Relaxed point defects in Y4O5Se (P-3m1)

Each is one defect in a periodic cell, named by the atoms that it adds and removes. Nearby atoms may have rearranged, and its site needn't be the most stable one. Unless it was free, the lattice is the bulk crystal's, which may come from another functional.

One O vacancy (O34Se7Y28, charge +2), loosely relaxed in r2SCAN:
69
Lattice="-7.4971 -6.4927 0 -9.3714 3.2464 0 0 0 -12.5903" pbc="T T T"
O -13.172 -3.246 -12.587
O -7.468 -0.048 -12.585
O -3.719 0.045 -12.582
O -11.25 -0.001 -12.515
Y -7.496 -4.331 -11.24
Y -13.033 -1.142 -11.156
Y -1.964 -1.127 -11.156
Y -9.362 -0.983 -11.156
Y -11.256 -4.389 -11.123
Y -5.667 -1.039 -11.122
Y -7.438 2.182 -11.125
O -11.158 -2.224 -10.669
O -3.842 -2.21 -10.67
O -9.362 1.181 -10.67
O -9.372 -5.436 -10.634
O -14.97 -2.155 -10.636
O -7.514 -2.151 -10.637
O -5.622 1.083 -10.569
O -11.249 -4.341 -8.868
O -7.496 -4.329 -8.893
O -13.07 -1.103 -8.906
O -5.629 -1.074 -8.868
O -1.914 -1.116 -8.906
O -9.377 -1.034 -8.906
O -7.485 2.166 -8.87
Y -9.363 -5.421 -8.321
Y -14.99 -2.153 -8.322
Y -11.225 -2.169 -8.288
Y -7.507 -2.17 -8.321
Y -3.761 -2.182 -8.289
Y -9.379 1.098 -8.29
Y -5.623 1.08 -8.224
Se -13.131 -3.236 -6.254
Se -9.393 -3.23 -6.321
Se -5.596 -3.239 -6.322
Se -11.244 -0.002 -6.272
Se -7.512 -0.016 -6.255
Se -3.726 0.005 -6.253
Se -9.368 3.218 -6.325
Y -7.494 -4.329 -4.543
Y -11.224 -4.333 -4.264
Y -13.125 -1.089 -4.265
Y -9.362 -1.088 -4.261
Y -5.632 -1.099 -4.267
Y -1.873 -1.072 -4.265
Y -7.503 2.18 -4.264
O -11.222 -2.172 -3.696
O -3.762 -2.184 -3.699
O -9.379 1.102 -3.697
O -5.622 1.079 -3.707
O -9.221 -5.335 -3.583
O -7.503 -2.329 -3.585
O -15.131 -2.079 -3.586
O -11.281 -4.324 -1.978
O -13.054 -1.113 -1.97
O -5.595 -1.058 -1.978
O -1.931 -1.125 -1.971
O -9.379 -1.013 -1.965
O -7.486 2.127 -1.978
Y -11.188 -2.174 -1.434
Y -3.779 -2.215 -1.438
Y -9.394 1.134 -1.437
Y -5.624 1.08 -1.426
Y -9.496 -5.481 -1.322
Y -14.869 -2.242 -1.323
Y -7.492 -2.02 -1.323
O -7.499 -6.213 -0.253
O -9.122 -3.391 -0.255
O -5.878 -3.401 -0.264

One O vacancy (O34Se7Y28, charge +1, atomic moments summing to 0.5 μB), relaxed in r2SCAN:
69
Lattice="-7.4971 -6.4927 0 -9.3714 3.2464 0 0 0 -12.5903" pbc="T T T"
O -13.171 -3.237 -12.585
O -7.476 -0.053 -12.583
O -11.247 0.001 -12.56
O -3.713 0.04 -12.583
Y -11.24 -4.374 -11.154
Y -7.496 -4.331 -11.196
Y -13.079 -1.123 -11.172
Y -5.662 -1.063 -11.153
Y -1.926 -1.098 -11.173
Y -9.355 -1.03 -11.172
Y -7.461 2.19 -11.154
O -11.196 -2.2 -10.655
O -3.802 -2.189 -10.654
O -9.364 1.137 -10.652
O -9.37 -5.427 -10.597
O -14.98 -2.157 -10.597
O -7.508 -2.158 -10.599
O -5.622 1.082 -10.594
O -11.248 -4.337 -8.88
O -7.496 -4.33 -8.873
O -13.085 -1.095 -8.901
O -9.377 -1.052 -8.901
O -5.626 -1.077 -8.879
O -1.899 -1.107 -8.901
O -7.489 2.164 -8.88
Y -9.368 -5.42 -8.303
Y -14.99 -2.16 -8.303
Y -11.231 -2.17 -8.302
Y -7.504 -2.167 -8.303
Y -3.758 -2.177 -8.302
Y -9.375 1.092 -8.302
Y -5.623 1.081 -8.264
Se -13.12 -3.239 -6.276
Se -9.387 -3.239 -6.308
Se -5.605 -3.238 -6.307
Se -11.245 -0.003 -6.286
Se -7.504 -0.007 -6.276
Se -3.74 -0.004 -6.276
Se -9.37 3.225 -6.31
Y -7.495 -4.33 -4.435
Y -11.236 -4.329 -4.279
Y -13.124 -1.085 -4.281
Y -9.364 -1.089 -4.28
Y -5.625 -1.09 -4.279
Y -1.87 -1.076 -4.282
Y -7.499 2.17 -4.279
O -9.303 -5.372 -3.652
O -11.237 -2.165 -3.699
O -7.496 -2.245 -3.651
O -3.75 -2.172 -3.699
O -15.06 -2.127 -3.652
O -9.374 1.085 -3.7
O -5.622 1.08 -3.704
O -11.262 -4.321 -1.979
O -13.094 -1.092 -1.977
O -9.375 -1.059 -1.975
O -5.605 -1.074 -1.978
O -1.893 -1.099 -1.979
O -7.496 2.143 -1.978
Y -9.415 -5.433 -1.377
Y -14.95 -2.194 -1.378
Y -11.226 -2.164 -1.426
Y -3.754 -2.184 -1.426
Y -7.491 -2.116 -1.376
Y -9.383 1.096 -1.427
Y -5.622 1.08 -1.421
O -7.493 -6.322 -0.117
O -9.22 -3.343 -0.124
O -5.779 -3.338 -0.128

One Y vacancy (O35Se7Y27, charge -3), loosely relaxed in r2SCAN:
69
Lattice="-7.4971 -6.4927 0 -9.3714 3.2464 0 0 0 -12.5903" pbc="T T T"
O -9.678 -3.096 -12.505
O -5.347 -3.054 -12.503
O -11.245 -0.002 -12.522
O -9.342 2.904 -12.511
Y -7.495 -4.327 -11.323
Y -11.239 -4.289 -11.201
Y -9.431 -1.134 -11.167
Y -5.59 -1.108 -11.199
Y -1.797 -1.108 -11.169
Y -13.136 -1.004 -11.167
Y -7.536 2.149 -11.199
O -9.339 -5.396 -10.699
O -7.5 -2.198 -10.694
O -15.023 -2.146 -10.695
O -5.624 1.082 -10.671
O -11.324 -2.151 -10.533
O -3.696 -2.105 -10.535
O -9.345 1.009 -10.533
O -11.238 -4.358 -8.925
O -7.497 -4.331 -8.934
O -13.16 -1.06 -8.889
O -9.371 -1.129 -8.886
O -5.65 -1.075 -8.923
O -1.835 -1.058 -8.889
O -7.477 2.184 -8.922
Y -5.624 1.08 -8.352
Y -9.339 -5.399 -8.306
Y -11.256 -2.183 -8.275
Y -7.503 -2.203 -8.304
Y -3.761 -2.151 -8.276
Y -15.022 -2.143 -8.304
Y -9.356 1.081 -8.274
Se -7.495 -6.482 -6.337
Se -13.132 -3.259 -6.339
Se -9.36 -3.26 -6.338
Se -5.629 -3.253 -6.337
Se -11.25 -0.003 -6.318
Se -7.485 -0.013 -6.339
Se -3.746 0.017 -6.339
Y -11.204 -4.326 -4.308
Y -13.182 -1.079 -4.3
Y -9.347 -1.141 -4.301
Y -5.64 -1.121 -4.311
Y -1.837 -1.032 -4.301
Y -7.519 2.197 -4.31
O -11.276 -2.155 -3.735
O -3.728 -2.148 -3.735
O -9.367 1.051 -3.737
O -5.621 1.079 -3.745
O -9.538 -5.498 -3.619
O -14.836 -2.268 -3.617
O -7.489 -1.977 -3.618
O -11.284 -4.297 -1.984
O -9.427 -1.105 -1.979
O -5.576 -1.065 -1.984
O -1.831 -1.121 -1.976
O -13.115 -1.026 -1.973
O -7.503 2.108 -1.989
Y -9.442 -5.45 -1.464
Y -14.929 -2.215 -1.463
Y -7.495 -2.084 -1.462
Y -5.62 1.081 -1.462
Y -11.279 -2.159 -1.42
Y -3.728 -2.139 -1.421
Y -9.359 1.05 -1.42
O -7.498 -4.33 -1.151
O -13.163 -3.222 -0.062
O -7.506 -0.049 -0.064
O -3.707 0.02 -0.063

One interstitial O atom (O36Se7Y28, charge -2), loosely relaxed in r2SCAN:
71
Lattice="-7.4971 -6.4927 0 -9.3714 3.2464 0 0 0 -12.5903" pbc="T T T"
O -7.501 -6.488 -12.525
Y -11.359 -4.278 -11.178
Y -9.359 -1.202 -11.18
Y -5.626 -1.082 -11.182
Y -13.025 -1.009 -11.179
Y -7.494 -4.474 -11.031
Y -1.753 -1.002 -11.031
Y -7.628 2.235 -11.03
O -9.523 -5.323 -10.693
O -14.847 -2.078 -10.696
O -9.374 0.912 -10.702
O -7.478 -2.206 -10.624
O -3.726 -2.124 -10.627
O -5.671 1.084 -10.626
O -11.248 -2.162 -10.541
O -0.002 0 -9.6
O -11.222 -4.326 -8.859
O -13.136 -1.105 -8.858
O -9.385 -1.056 -8.861
O -5.625 -1.082 -8.878
O -7.497 -4.133 -8.794
O -2.048 -1.176 -8.796
O -7.332 2.063 -8.797
Y -9.259 -5.469 -8.374
Y -15.107 -2.236 -8.375
Y -9.381 1.214 -8.376
Y -11.248 -2.163 -8.27
Y -3.824 -2.233 -8.267
Y -7.523 -2.067 -8.267
Y -5.53 1.054 -8.267
Se -9.373 -3.264 -6.263
Se -5.647 -3.273 -6.25
Se -13.139 -3.234 -6.263
Se -11.229 0.009 -6.263
Se -7.514 0.032 -6.252
Se -3.717 -0.001 -6.252
Se -0.001 0.001 -6.233
Y -11.256 -4.328 -4.279
Y -13.117 -1.072 -4.279
Y -9.366 -1.087 -4.279
Y -5.623 -1.079 -4.285
Y -7.503 -4.335 -4.244
Y -1.865 -1.08 -4.243
Y -7.504 2.175 -4.242
O -9.374 -5.414 -3.668
O -15 -2.16 -3.668
O -11.247 -2.163 -3.712
O -7.496 -2.183 -3.693
O -3.734 -2.151 -3.692
O -9.37 1.084 -3.667
O -5.644 1.092 -3.691
O -11.253 -4.34 -2.017
O -13.131 -1.071 -2.017
O -9.36 -1.081 -2.017
O -5.624 -1.082 -2.036
O -7.504 -4.345 -1.934
O -1.857 -1.076 -1.931
O -7.513 2.178 -1.929
Y -9.41 -5.395 -1.373
Y -11.248 -2.164 -1.414
Y -7.483 -2.153 -1.39
Y -3.766 -2.155 -1.389
Y -14.967 -2.138 -1.371
Y -9.368 1.042 -1.371
Y -5.623 1.064 -1.389
O -13.022 -3.203 -0.051
O -9.461 -3.181 -0.051
O -5.548 -3.173 -0.071
O -11.261 -0.111 -0.055
O -7.474 -0.109 -0.071
O -3.854 0.031 -0.071

One interstitial Se atom (O35Se8Y28, charge -2), relaxed in r2SCAN:
71
Lattice="-7.4971 -6.4927 0 -9.3714 3.2464 0 0 0 -12.5903" pbc="T T T"
Se -16.702 -3.24 -12.582
O -5.538 -3.448 -12.53
O -2.779 0.532 -12.314
Y -13.012 -1.108 -11.175
Y -9.321 -1 -11.184
Y -10.975 -4.319 -11.116
Y -5.571 -1.133 -11.078
Y -7.268 -4.241 -10.98
Y -1.844 -0.951 -11.005
Y -7.286 2.114 -11.031
O -5.424 1.069 -10.559
O -3.655 -2.164 -10.543
O -11.137 -2.14 -10.536
O -7.47 -2.118 -10.518
O -9.273 1.118 -10.467
O -14.824 -2.2 -10.425
O -9.093 -5.251 -10.262
O -11.131 -4.312 -8.799
O -12.998 -1.06 -8.829
O -9.295 -1.051 -8.823
O -5.532 -1.079 -8.761
O -1.817 -1.041 -8.761
O -7.349 2.124 -8.795
O -7.263 -4.241 -8.719
Y -3.662 -2.168 -8.253
Y -11.144 -2.148 -8.288
Y -9.29 1.097 -8.263
Y -5.469 1.081 -8.251
Y -14.84 -2.173 -8.215
Y -7.425 -2.11 -8.223
Y -9.226 -5.353 -8.149
Se -16.763 -3.259 -6.272
Se -13.014 -3.25 -6.286
Se -5.528 -3.269 -6.296
Se -9.311 -3.224 -6.297
Se -11.174 0.016 -6.3
Se -7.45 0.038 -6.31
Se -3.655 0.007 -6.288
Y -5.614 -1.114 -4.457
Y -9.344 -1.102 -4.36
Y -11.211 -4.337 -4.306
Y -7.42 -4.333 -4.334
Y -13.022 -1.059 -4.335
Y -1.832 -1.071 -4.295
Y -7.428 2.157 -4.304
O -7.544 -2.213 -3.869
O -9.319 -5.383 -3.795
O -14.871 -2.158 -3.777
O -3.705 -2.145 -3.812
O -9.334 1.066 -3.77
O -5.567 1.051 -3.811
O -11.2 -2.193 -3.749
O -5.756 -1.2 -2.36
O -7.37 -4.278 -2.105
O -9.331 -1.143 -2.123
O -1.892 -1.087 -2.06
O -12.989 -1.013 -2.078
O -7.43 2.13 -2.098
O -11.287 -4.356 -2.031
Y -9.334 -5.3 -1.497
Y -7.492 -2.179 -1.487
Y -14.783 -2.11 -1.514
Y -3.806 -2.098 -1.501
Y -5.643 0.931 -1.511
Y -9.356 0.957 -1.511
Y -11.195 -2.176 -1.406
O -4.788 -0.622 -0.291
O -9.326 -3.11 -0.065
O -13.041 -3.064 -0.006
O -11.084 -0.132 -0.016
O -7.657 0.008 -0.045

One interstitial Y atom (O35Se7Y29, charge +3), relaxed in r2SCAN:
71
Lattice="-7.4971 -6.4927 0 -9.3714 3.2464 0 0 0 -12.5903" pbc="T T T"
O -12.781 -3.444 -12.504
O -11.568 -0.053 -12.51
O -9.388 -3.129 -12.444
Y -7.004 1.957 -11.604
Y -2.275 -1.263 -11.462
Y -7.567 -3.962 -11.411
O -9.311 1.204 -11.39
Y -11.148 -4.278 -11.082
O -15.014 -2.306 -11.082
Y -13.117 -1.158 -11.128
Y -5.645 -1.097 -11.138
Y -9.445 -1.041 -11.137
O -9.345 -5.481 -10.576
O -3.852 -2.257 -10.49
O -11.235 -2.127 -10.49
O -7.571 -2.038 -10.498
O -5.487 1.045 -10.477
Y -9.306 3.138 -10.341
O -7.398 -4.505 -9.005
O -1.635 -1.137 -9.013
O -7.718 2.22 -8.977
O -9.386 -0.943 -8.869
O -11.223 -4.302 -8.806
O -13.193 -1.143 -8.845
O -5.631 -1.092 -8.794
Y -7.497 -2.163 -8.27
Y -3.745 -2.181 -8.264
Y -5.642 1.079 -8.263
Y -9.421 -5.384 -8.196
Y -11.247 -2.139 -8.236
Y -14.942 -2.149 -8.023
Y -9.379 1.013 -7.904
Se -9.354 -3.211 -6.3
Se -5.628 -3.232 -6.266
Se -3.725 -0.017 -6.312
Se -7.518 -6.467 -6.209
Se -13.105 -3.289 -6.244
Se -11.318 -0.029 -6.221
Se -7.453 -0.009 -6.235
Y -11.206 -4.315 -4.296
Y -7.523 -4.281 -4.269
Y -5.598 -1.082 -4.347
Y -13.16 -1.148 -4.231
Y -1.87 -1.105 -4.237
Y -9.399 -1.029 -4.221
Y -7.495 2.179 -4.213
O -9.351 -5.447 -3.714
O -11.241 -2.15 -3.664
O -3.728 -2.241 -3.727
O -7.537 -2.079 -3.733
O -5.609 1.116 -3.722
O -15.078 -2.19 -3.637
O -9.336 1.13 -3.619
O -5.569 -1.101 -2.145
O -11.171 -4.328 -2.02
O -7.561 -4.189 -2.003
O -13.213 -1.185 -1.918
O -1.919 -1.125 -1.896
O -9.412 -0.991 -1.829
O -7.451 2.19 -1.663
Y -9.346 -5.409 -1.461
Y -3.829 -2.258 -1.495
Y -7.455 -2.011 -1.484
Y -5.465 0.994 -1.507
Y -11.278 -2.197 -1.381
Y -15.158 -2.088 -1.356
Y -9.4 1.152 -1.309
O -7.725 -6.16 -0.056
O -5.805 -3.078 -0.007
O -3.833 -0.164 0.001
O -7.091 -0.074 -0.028

One interstitial Y atom (O35Se7Y29, charge +2, atomic moments summing to 0.9 μB), loosely relaxed in r2SCAN:
71
Lattice="-7.4971 -6.4927 0 -9.3714 3.2464 0 0 0 -12.5903" pbc="T T T"
O -12.787 -3.444 -12.516
O -9.419 -3.143 -12.469
O -11.548 -0.062 -12.534
Y -7.023 1.964 -11.588
Y -2.222 -1.207 -11.457
Y -7.591 -4.035 -11.387
O -9.291 1.19 -11.41
Y -11.157 -4.281 -11.082
O -14.997 -2.31 -11.074
Y -13.117 -1.142 -11.141
Y -5.638 -1.108 -11.145
Y -9.44 -1.049 -11.149
O -9.375 -5.457 -10.538
O -3.83 -2.245 -10.511
O -11.24 -2.121 -10.496
O -7.565 -2.045 -10.521
O -5.49 1.033 -10.485
Y -9.31 3.134 -10.241
O -7.414 -4.481 -8.987
O -1.67 -1.131 -8.987
O -13.188 -1.123 -8.851
O -9.388 -0.95 -8.879
O -7.658 2.18 -8.942
O -11.254 -4.288 -8.792
O -5.632 -1.105 -8.805
Y -7.497 -2.175 -8.292
Y -3.733 -2.164 -8.284
Y -5.659 1.082 -8.266
Y -9.447 -5.368 -8.188
Y -11.253 -2.132 -8.246
Y -14.935 -2.157 -8.057
Y -9.367 1.009 -7.926
Se -9.358 -3.203 -6.297
Se -5.621 -3.237 -6.266
Se -3.737 -0.017 -6.301
Se -7.52 -6.465 -6.22
Se -13.11 -3.279 -6.237
Se -11.311 -0.029 -6.22
Se -7.458 -0.019 -6.229
Y -11.215 -4.312 -4.3
Y -7.522 -4.283 -4.273
Y -5.599 -1.086 -4.341
Y -13.157 -1.145 -4.23
Y -1.87 -1.106 -4.242
Y -9.391 -1.029 -4.214
Y -7.499 2.18 -4.215
O -9.355 -5.444 -3.723
O -3.724 -2.24 -3.721
O -11.235 -2.145 -3.665
O -7.531 -2.088 -3.724
O -5.62 1.115 -3.718
O -15.078 -2.192 -3.636
O -9.337 1.131 -3.622
O -5.563 -1.104 -2.144
O -11.181 -4.324 -2.041
O -7.561 -4.198 -2.011
O -13.212 -1.186 -1.927
O -1.915 -1.122 -1.912
O -9.398 -0.993 -1.832
O -7.462 2.194 -1.654
Y -9.359 -5.406 -1.463
Y -3.817 -2.258 -1.475
Y -7.443 -2.028 -1.461
Y -5.468 0.995 -1.495
Y -11.273 -2.199 -1.374
Y -15.161 -2.083 -1.342
Y -9.408 1.148 -1.294
O -7.755 -6.157 -0.051
O -5.774 -3.09 -0.03
O -7.078 -0.08 -0.038
O -3.813 -0.12 -0.025

O in place of one Y atom (O36Se7Y27, charge -1), loosely relaxed in r2SCAN:
70
Lattice="-7.4971 -6.4927 0 -9.3714 3.2464 0 0 0 -12.5903" pbc="T T T"
O -9.68 -3.159 -12.481
O -5.356 -2.992 -12.494
O -11.22 0.021 -12.494
O -9.333 2.911 -12.46
Y -7.529 -4.306 -11.355
Y -11.303 -4.302 -11.221
Y -9.457 -1.146 -11.195
Y -1.741 -1.101 -11.167
Y -5.579 -1.046 -11.205
Y -13.136 -0.936 -11.211
Y -7.547 2.156 -11.185
O -9.371 -5.397 -10.69
O -7.506 -2.162 -10.706
O -15.012 -2.111 -10.715
O -11.366 -2.135 -10.559
O -5.68 1.111 -10.556
O -3.651 -2.041 -10.527
O -9.338 0.98 -10.495
O -7.515 -4.286 -8.978
O -11.266 -4.321 -8.911
O -9.409 -1.15 -8.884
O -5.623 -1.076 -8.891
O -13.176 -0.995 -8.916
O -1.738 -0.998 -8.81
O -7.581 2.249 -8.832
Y -9.389 -5.33 -8.421
Y -15.01 -2.079 -8.432
Y -7.5 -2.148 -8.401
Y -11.33 -2.152 -8.341
Y -3.698 -2.087 -8.32
Y -9.357 1.014 -8.275
Y -5.658 1.105 -8.304
Se -5.638 -3.254 -6.329
Se -13.22 -3.224 -6.345
Se -9.381 -3.25 -6.325
Se -11.254 -0.026 -6.315
Se -7.509 -0.014 -6.327
Se -3.679 0.003 -6.337
Se -7.526 -5.033 -5.867
O -9.394 2.873 -5.549
Y -11.269 -4.353 -4.262
Y -5.648 -1.099 -4.253
Y -7.596 2.177 -4.266
Y -9.34 -1.16 -4.207
Y -13.15 -1.087 -4.23
Y -1.803 -1.066 -4.243
O -11.271 -2.175 -3.713
O -3.744 -2.162 -3.718
O -5.655 1.077 -3.74
O -9.549 -5.495 -3.637
O -14.842 -2.256 -3.626
O -7.479 -2.03 -3.612
O -9.396 0.954 -3.643
O -11.303 -4.305 -1.996
O -5.581 -1.053 -1.992
O -7.549 2.121 -1.992
O -9.408 -1.156 -1.902
O -1.845 -1.089 -1.921
O -13.111 -1.037 -1.916
Y -9.458 -5.413 -1.466
Y -14.946 -2.234 -1.457
Y -11.282 -2.193 -1.396
Y -7.456 -2.103 -1.443
Y -3.747 -2.12 -1.415
Y -9.368 1.027 -1.375
Y -5.657 1.093 -1.436
O -7.492 -4.34 -1.148
O -13.167 -3.295 -0.056
O -7.479 0.001 -0.046
O -3.829 0.093 -0.026

O in place of one Y atom (O36Se7Y27, charge -3), loosely relaxed in r2SCAN:
70
Lattice="-7.4971 -6.4927 0 -9.3714 3.2464 0 0 0 -12.5903" pbc="T T T"
O -9.683 -3.135 -12.5
O -5.342 -3 -12.523
O -11.201 0.041 -12.485
O -9.332 2.972 -12.426
Y -7.521 -4.337 -11.336
Y -11.3 -4.255 -11.219
Y -9.42 -1.148 -11.182
Y -5.609 -1.072 -11.195
Y -1.76 -1.095 -11.167
Y -13.102 -0.931 -11.185
Y -7.522 2.192 -11.201
O -9.394 -5.374 -10.711
O -7.495 -2.198 -10.701
O -14.988 -2.08 -10.713
O -9.317 0.988 -10.553
O -5.65 1.097 -10.632
O -11.322 -2.116 -10.542
O -3.688 -2.039 -10.54
O -7.511 -4.323 -8.974
O -11.298 -4.3 -8.932
O -9.362 -1.151 -8.896
O -5.658 -1.056 -8.907
O -13.118 -0.988 -8.906
O -1.786 -1.024 -8.901
O -7.508 2.233 -8.932
Y -9.416 -5.33 -8.391
Y -14.97 -2.07 -8.386
Y -7.493 -2.205 -8.3
Y -11.267 -2.148 -8.267
Y -3.741 -2.097 -8.273
Y -9.344 1.018 -8.331
Y -5.657 1.112 -8.334
Se -7.525 -6.438 -6.626
Se -9.367 -3.277 -6.34
Se -5.631 -3.252 -6.338
Se -13.184 -3.212 -6.34
Se -7.5 0.033 -6.329
Se -3.737 0.049 -6.343
Se -11.221 0.055 -6.315
O -7.47 -6.29 -4.851
Y -11.28 -4.289 -4.293
Y -9.324 -1.145 -4.282
Y -5.631 -1.095 -4.305
Y -13.124 -1.021 -4.277
Y -1.79 -0.982 -4.222
Y -7.561 2.242 -4.22
O -11.254 -2.115 -3.722
O -3.725 -2.113 -3.71
O -9.37 0.979 -3.659
O -5.644 1.086 -3.726
O -7.469 -1.985 -3.62
O -9.707 -5.486 -3.547
O -14.649 -2.258 -3.521
O -11.346 -4.229 -1.966
O -5.575 -1.04 -2.002
O -9.39 -1.125 -1.924
O -1.802 -1.066 -1.907
O -13.057 -0.96 -1.897
O -7.534 2.147 -1.928
Y -7.449 -2.089 -1.46
Y -9.492 -5.373 -1.43
Y -14.888 -2.164 -1.413
Y -11.262 -2.132 -1.409
Y -3.731 -2.074 -1.416
Y -9.356 1.039 -1.381
Y -5.636 1.093 -1.447
O -7.489 -4.322 -1.162
O -7.47 -0.04 -0.058
O -3.778 0.097 -0.083
O -13.163 -3.216 -0.016

O in place of one Y atom (O36Se7Y27, charge -5), relaxed in r2SCAN:
70
Lattice="-7.4971 -6.4927 0 -9.3714 3.2464 0 0 0 -12.5903" pbc="T T T"
O -13.019 -3.318 -12.578
O -7.444 -0.035 -12.578
O -3.831 0.027 -12.573
O -9.337 2.98 -12.561
O -9.691 -2.966 -12.464
O -11.34 -0.039 -12.452
O -5.418 -2.966 -12.447
Y -7.491 -4.267 -11.367
Y -7.506 2.169 -11.264
Y -11.25 -4.251 -11.244
Y -9.47 -1.086 -11.188
Y -1.843 -1.075 -11.242
Y -13.146 -0.976 -11.2
Y -5.614 -1.046 -11.194
O -9.329 -5.37 -10.733
O -7.536 -2.164 -10.652
O -15.031 -2.128 -10.724
O -9.363 1.075 -10.582
O -5.633 1.124 -10.596
O -11.346 -2.117 -10.496
O -3.709 -2.08 -10.525
O -7.504 -4.303 -8.953
O -7.499 2.212 -8.953
O -11.227 -4.327 -8.94
O -9.389 -1.077 -8.897
O -5.668 -1.059 -8.917
O -13.188 -1.03 -8.908
O -1.844 -1.03 -8.937
Y -9.354 -5.382 -8.355
Y -5.627 1.109 -8.355
Y -7.523 -2.168 -8.321
Y -15.035 -2.123 -8.346
Y -11.277 -2.149 -8.292
Y -3.767 -2.122 -8.296
Y -9.367 1.118 -8.326
Se -7.501 -6.472 -6.398
Se -9.402 -3.259 -6.375
Se -13.164 -3.233 -6.412
Se -5.636 -3.224 -6.362
Se -11.227 0.038 -6.371
Se -7.499 0.024 -6.366
Se -3.757 0.027 -6.4
Y -11.335 -4.274 -4.368
Y -13.089 -0.997 -4.362
Y -9.325 -1.197 -4.328
Y -5.638 -1.084 -4.324
Y -1.75 -1.005 -4.269
Y -7.634 2.243 -4.277
O -9.81 -5.547 -3.761
O -14.605 -2.274 -3.771
O -11.266 -2.115 -3.751
O -3.739 -2.121 -3.765
O -9.372 0.895 -3.821
O -5.649 1.1 -3.792
O -7.479 -2.002 -3.612
O -7.516 -6.451 -2.833
O -11.192 -4.249 -2.008
O -9.441 -1.028 -1.957
O -5.594 -1.032 -2.031
O -2.003 -1.225 -1.874
O -13.188 -1.059 -1.943
O -7.343 2.036 -1.937
Y -9.23 -5.511 -1.696
Y -15.179 -2.27 -1.705
Y -9.355 1.224 -1.56
Y -5.479 1.099 -1.454
Y -3.843 -2.194 -1.418
Y -11.294 -2.134 -1.417
Y -7.523 -1.971 -1.425
O -7.528 -4.167 -1.125

O in place of one Y atom (O36Se7Y27, charge -2, atomic moments summing to 0.7 μB), loosely relaxed in r2SCAN:
70
Lattice="-7.4971 -6.4927 0 -9.3714 3.2464 0 0 0 -12.5903" pbc="T T T"
O -9.683 -3.122 -12.467
O -5.36 -2.968 -12.482
O -11.224 0.041 -12.471
O -9.34 2.913 -12.475
Y -7.533 -4.27 -11.338
Y -11.293 -4.272 -11.213
Y -5.588 -1.031 -11.189
Y -13.13 -0.916 -11.186
Y -7.559 2.171 -11.158
Y -9.46 -1.097 -11.147
Y -1.744 -1.09 -11.128
O -9.367 -5.379 -10.697
O -15.014 -2.095 -10.728
O -7.516 -2.128 -10.699
O -5.677 1.133 -10.573
O -11.352 -2.113 -10.54
O -3.664 -2.026 -10.515
O -9.339 1.029 -10.449
O -7.514 -4.252 -8.996
O -11.277 -4.301 -8.916
O -13.162 -0.982 -8.91
O -5.635 -1.044 -8.897
O -9.403 -1.085 -8.848
O -1.773 -0.98 -8.79
O -7.554 2.27 -8.82
Y -9.388 -5.305 -8.401
Y -7.509 -2.129 -8.356
Y -15.008 -2.047 -8.411
Y -11.3 -2.131 -8.301
Y -3.728 -2.082 -8.284
Y -5.657 1.125 -8.309
Y -9.364 1.107 -8.138
Se -13.213 -3.233 -6.331
Se -9.379 -3.222 -6.339
Se -5.643 -3.214 -6.34
Se -11.302 -0.046 -6.29
Se -7.458 -0.05 -6.303
Se -3.694 0.031 -6.328
Se -7.503 -5.508 -6.089
O -9.394 2.371 -5.918
Y -11.238 -4.341 -4.277
Y -5.643 -1.106 -4.266
Y -1.812 -1.083 -4.279
Y -7.581 2.163 -4.293
Y -9.348 -1.159 -4.228
Y -13.183 -1.089 -4.245
O -11.283 -2.162 -3.709
O -3.73 -2.156 -3.719
O -5.652 1.09 -3.744
O -9.556 -5.526 -3.621
O -14.845 -2.282 -3.604
O -7.484 -2.003 -3.594
O -9.39 0.975 -3.638
O -11.287 -4.295 -1.998
O -5.577 -1.044 -1.99
O -7.541 2.114 -1.991
O -9.416 -1.14 -1.907
O -1.843 -1.106 -1.929
O -13.123 -1.026 -1.91
Y -9.455 -5.434 -1.459
Y -14.95 -2.24 -1.445
Y -11.282 -2.183 -1.396
Y -7.465 -2.084 -1.432
Y -3.746 -2.112 -1.409
Y -9.367 1.036 -1.376
Y -5.646 1.104 -1.439
O -7.496 -4.327 -1.145
O -13.152 -3.282 -0.064
O -7.48 0.014 -0.041
O -3.806 0.102 -0.039
